Relaxed structures: KTlTeSe4

One point defect at a time was put into KTlTeSe4: K vacancy; Te-on-Se antisite (site 2 of 2); Te vacancy. The perfect cell has 28 atoms. Its lattice was held, and the atoms relaxed.

KTlTeSe4 (Cm), relaxed in PBEsol (our DFT code):
{"group": "Cm", "cell": {"a": 10.44, "b": 8.406, "c": 5.139, "beta": 117.46}, "sites": [["K", "2a", 0.0008, 0, 0.9931], ["Se", "4b", 0.2387, 0.2463, 0.9301], ["Se", "4b", 0.4255, 0.2365, 0.4303], ["Te", "2a", 0.3272, 0, 0.6788], ["Tl", "2a", 0.1443, 0.5, 0.323]]}

KTlTeSe4 (Cm), relaxed in optB88-vdW (CP2K):
{"group": "Cm", "cell": {"a": 10.685, "b": 8.514, "c": 5.299, "beta": 117.08}, "sites": [["K", "2a", 0.006, 0, 0.0006], ["Se", "4b", 0.2399, 0.2486, 0.9312], ["Se", "4b", 0.4229, 0.2427, 0.4252], ["Te", "2a", 0.3271, 0, 0.6763], ["Tl", "2a", 0.1421, 0.5, 0.326]]}

A neutral K vacancy in KTlTeSe4 (Cm), 28-atom cell, relaxed in r2SCAN (our DFT code):
27
Lattice="-2.2784 8.5266 4.6784 -2.2784 -8.5266 4.6784 10.6734 0 0.0867" pbc="T T T"
Te 6.502 0 1.556
Se 4.907 -2.022 2.736
Tl 2.075 0 2.681
Se 4.907 2.022 2.736
Se -0.468 -2.212 2.769
Se -0.468 2.212 2.769
Tl 7.652 -4.3 3.323
Tl 7.652 4.3 3.323
K 3.023 -4.216 4.771
K 8.338 0 4.832
K 3.023 4.216 4.771
Se 0.387 -6.331 4.948
Se 0.387 6.331 4.948
Se 5.659 -6.429 5.011
Se 0.28 -2.187 5.013
Se 5.615 -2.069 4.985
Se 5.615 2.069 4.985
Se 0.28 2.187 5.013
Se 5.659 6.429 5.011
Te -1.188 -4.229 6.25
Te 4.143 0 6.262
Te -1.188 4.229 6.25
Se -2.738 -2.279 7.424
Se -2.738 2.279 7.424
Se 2.599 -1.995 7.47
Se 2.599 1.995 7.47
Tl -0.018 0 7.986

A neutral K vacancy in KTlTeSe4 (Cm), 28-atom cell, relaxed in PBEsol (our DFT code):
27
Lattice="-2.3176 8.4062 4.5866 -2.3176 -8.4062 4.5866 10.4391 0 -0.1184" pbc="T T T"
Te 6.35 0 1.389
Se 4.701 -1.987 2.5
Se 4.701 1.987 2.5
Se -0.515 -2.159 2.604
Se -0.515 2.159 2.604
Tl 2.012 0 2.762
Tl 7.399 -4.222 3.047
Tl 7.399 4.222 3.047
K 8.064 0 4.537
K 2.86 -4.179 4.578
K 2.86 4.179 4.578
Se 5.487 -6.3 4.843
Se 5.423 -2.071 4.779
Se 5.423 2.071 4.779
Se 5.487 6.3 4.843
Se 0.251 -6.298 4.854
Se 0.202 -2.125 4.892
Se 0.202 2.125 4.892
Se 0.251 6.298 4.854
Te 3.973 0 6.021
Te -1.261 -4.2 6.075
Te -1.261 4.2 6.075
Se -2.859 -2.242 7.196
Se 2.392 -1.975 7.172
Se 2.392 1.975 7.172
Se -2.859 2.242 7.196
Tl -0.159 0 7.722

A neutral K vacancy in KTlTeSe4 (Cm), 28-atom cell, relaxed in optB88-vdW (CP2K):
27
Lattice="-2.3653 8.5142 4.7416 -2.3653 -8.5142 4.7416 10.6843 0 -0.1051" pbc="T T T"
Te 6.501 0 1.442
Se 4.835 -2.074 2.619
Se 4.835 2.074 2.619
Se -0.511 -2.133 2.733
Se -0.511 2.133 2.733
Tl 2.116 0 2.835
Tl 7.604 -4.284 3.149
Tl 7.604 4.284 3.149
K 2.908 -4.225 4.696
K 8.223 0 4.664
K 2.908 4.225 4.696
Se 5.546 -2.111 4.949
Se 5.546 2.111 4.949
Se 0.276 -6.365 5.027
Se 5.614 -6.379 4.991
Se 0.276 6.365 5.027
Se 5.614 6.379 4.991
Se 0.208 -2.136 5.064
Se 0.208 2.136 5.064
Te 4.059 0 6.247
Te -1.303 -4.232 6.302
Te -1.303 4.232 6.302
Se 2.454 -2.055 7.433
Se 2.454 2.055 7.433
Se -2.908 -2.207 7.481
Se -2.908 2.207 7.481
Tl -0.153 0 7.97

A neutral Te-on-Se antisite (site 2 of 2) in KTlTeSe4 (Cm), 28-atom cell, relaxed in r2SCAN (our DFT code):
28
Lattice="-2.2784 8.5266 4.6784 -2.2784 -8.5266 4.6784 10.6734 0 0.0867" pbc="T T T"
Te 6.413 0.022 1.596
Se -0.453 -2.24 2.708
Se -0.468 2.228 2.732
Se 4.844 -2 2.789
Se 4.805 2.087 2.83
Tl 2.298 0.024 3.204
Tl 7.673 4.2 3.154
Tl 7.575 -4.305 3.268
K -2.213 -8.45 4.698
K 3.034 -4.251 4.754
K 8.363 0.003 4.806
K 2.952 4.208 4.752
Se 5.665 -6.465 5.017
Se 0.352 -6.296 4.971
Se 0.308 -2.202 4.965
Se 5.658 -2.048 5.019
Se 5.652 2.07 5.05
Se 0.31 2.167 4.974
Se 0.328 6.333 4.953
Te 5.737 6.38 5.063
Te -1.176 -4.248 6.185
Te 4.146 0.015 6.23
Te -1.175 4.269 6.183
Se -2.769 -2.247 7.401
Se 2.518 -2.042 7.355
Se -2.743 2.273 7.417
Se 2.555 2.01 7.469
Tl 0.006 -0.02 7.884

A neutral Te-on-Se antisite (site 2 of 2) in KTlTeSe4 (Cm), 28-atom cell, relaxed in PBEsol (our DFT code):
28
Lattice="-2.3176 8.4062 4.5866 -2.3176 -8.4062 4.5866 10.4391 0 -0.1184" pbc="T T T"
Te 6.257 0.036 1.431
Se -0.494 -2.183 2.583
Se 4.666 -1.975 2.551
Se 4.639 2.061 2.595
Se -0.532 2.194 2.604
Tl 7.419 4.159 2.938
Tl 7.325 -4.246 3.036
Tl 2.166 0.021 3.062
K 2.881 -4.198 4.543
K 8.088 0.001 4.511
K -2.26 -8.337 4.584
K 2.797 4.142 4.561
Se 5.474 -6.343 4.822
Se 5.458 -2.056 4.822
Se 0.269 -6.239 4.884
Se 0.239 -2.137 4.885
Se 0.227 2.104 4.885
Se 5.457 2.077 4.858
Te 5.533 6.245 4.866
Se 0.253 6.275 4.864
Te -1.253 -4.193 6.033
Te 3.947 0.004 5.974
Te -1.247 4.211 6.025
Se 2.296 -2.014 7.025
Se 2.335 1.979 7.143
Se -2.87 -2.21 7.183
Se -2.848 2.242 7.199
Tl -0.162 -0.025 7.665

A neutral Te-on-Se antisite (site 2 of 2) in KTlTeSe4 (Cm), 28-atom cell, relaxed in optB88-vdW (CP2K):
28
Lattice="-2.3653 8.5142 4.7416 -2.3653 -8.5142 4.7416 10.6843 0 -0.1051" pbc="T T T"
Te 6.403 0.025 1.497
Se -0.486 -2.165 2.695
Se 4.796 -2.057 2.676
Se 4.766 2.149 2.722
Se -0.529 2.168 2.716
Tl 7.623 4.203 3.036
Tl 7.536 -4.303 3.149
Tl 2.253 0.023 3.155
K 8.33 -8.448 4.607
K 8.25 0 4.641
K 2.915 -4.249 4.676
K 2.843 4.203 4.683
Se 5.593 -6.406 4.989
Se 0.233 -2.143 5.048
Se 5.586 -2.102 4.997
Se 0.234 2.11 5.045
Se 5.592 2.12 5.031
Te 5.656 6.317 5.034
Se 0.256 6.374 5.029
Se 0.271 -6.342 5.051
Te 4.048 0.007 6.195
Te -1.267 4.26 6.246
Te -1.281 -4.246 6.252
Se 2.377 -2.089 7.289
Se 2.418 2.063 7.413
Se -2.912 -2.185 7.453
Se -2.883 2.213 7.468
Tl -0.133 -0.013 7.917

A neutral Te vacancy in KTlTeSe4 (Cm), 28-atom cell, relaxed in r2SCAN (our DFT code):
27
Lattice="-2.2784 8.5266 4.6784 -2.2784 -8.5266 4.6784 10.6734 0 0.0867" pbc="T T T"
Tl 5.421 0 0.233
Se -0.496 -2.312 2.599
Se -0.496 2.312 2.599
Se 4.934 -2.179 2.912
Se 4.934 2.179 2.912
Tl 2.59 0 3.103
Tl 7.627 -4.405 3.192
Tl 7.627 4.405 3.192
K 7.862 0 3.737
Se 5.71 -6.279 4.821
K 2.97 -4.168 4.755
Se 0.123 -2.039 4.841
Se 0.123 2.039 4.841
K 2.97 4.168 4.755
Se 5.71 6.279 4.821
Se 0.321 -6.257 4.98
Se 0.321 6.257 4.98
Se 5.648 -2.057 5.162
Se 5.648 2.057 5.162
Te -1.183 -4.118 6.155
Te -1.183 4.118 6.155
Te 4.013 0 6.269
Se -2.667 -2.124 7.418
Se 2.388 -1.938 7.41
Se 2.388 1.938 7.41
Se -2.667 2.124 7.418
K 6.063 0 9.44

A neutral Te vacancy in KTlTeSe4 (Cm), 28-atom cell, relaxed in PBEsol (our DFT code):
27
Lattice="-2.3176 8.4062 4.5866 -2.3176 -8.4062 4.5866 10.4391 0 -0.1184" pbc="T T T"
K 10.401 0 -0.102
Tl 5.279 0 0.074
Se -0.56 -2.305 2.464
Se -0.56 2.305 2.464
Se 4.772 -2.109 2.677
Se 4.772 2.109 2.677
Tl 7.362 -4.338 2.999
Tl 2.432 0 2.952
Tl 7.362 4.338 2.999
K 7.604 0 3.456
K 2.838 -4.1 4.546
K 2.838 4.1 4.546
Se 5.479 -6.205 4.642
Se 5.479 6.205 4.642
Se 0.038 -1.953 4.727
Se 0.038 1.953 4.727
Se 0.266 -6.179 4.904
Se 0.266 6.179 4.904
Se 5.468 -2.057 4.964
Se 5.468 2.057 4.964
Te -1.251 -4.042 6.011
Te 3.829 0 6.015
Te -1.251 4.042 6.011
Se 2.168 -1.92 7.078
Se 2.168 1.92 7.078
Se -2.767 -2.066 7.218
Se -2.767 2.066 7.218

A neutral Te vacancy in KTlTeSe4 (Cm), 28-atom cell, relaxed in optB88-vdW (CP2K):
27
Lattice="-2.3653 8.5142 4.7416 -2.3653 -8.5142 4.7416 10.6843 0 -0.1051" pbc="T T T"
Tl 5.354 0 0.027
Se -0.568 -2.267 2.597
Se -0.568 2.267 2.597
Se 4.919 -2.166 2.759
Se 4.919 2.166 2.759
Tl 2.455 0 3.05
Tl 7.564 -4.388 3.095
Tl 7.564 4.388 3.095
K 7.882 0 3.825
K 2.872 -4.135 4.649
K 2.872 4.135 4.649
Se 5.576 -6.265 4.803
Se 5.576 6.265 4.803
Se 0.055 -1.97 4.916
Se 0.055 1.97 4.916
Se 0.281 -6.281 5.06
Se 5.6 -2.109 5.092
Se 5.6 2.109 5.092
Se 0.281 6.281 5.06
Te -1.289 -4.106 6.227
Te 3.945 0 6.212
Te -1.289 4.106 6.227
Se 2.254 -1.98 7.336
Se 2.254 1.98 7.336
Se -2.791 -2.032 7.484
Se -2.791 2.032 7.484
K 5.844 0 9.365
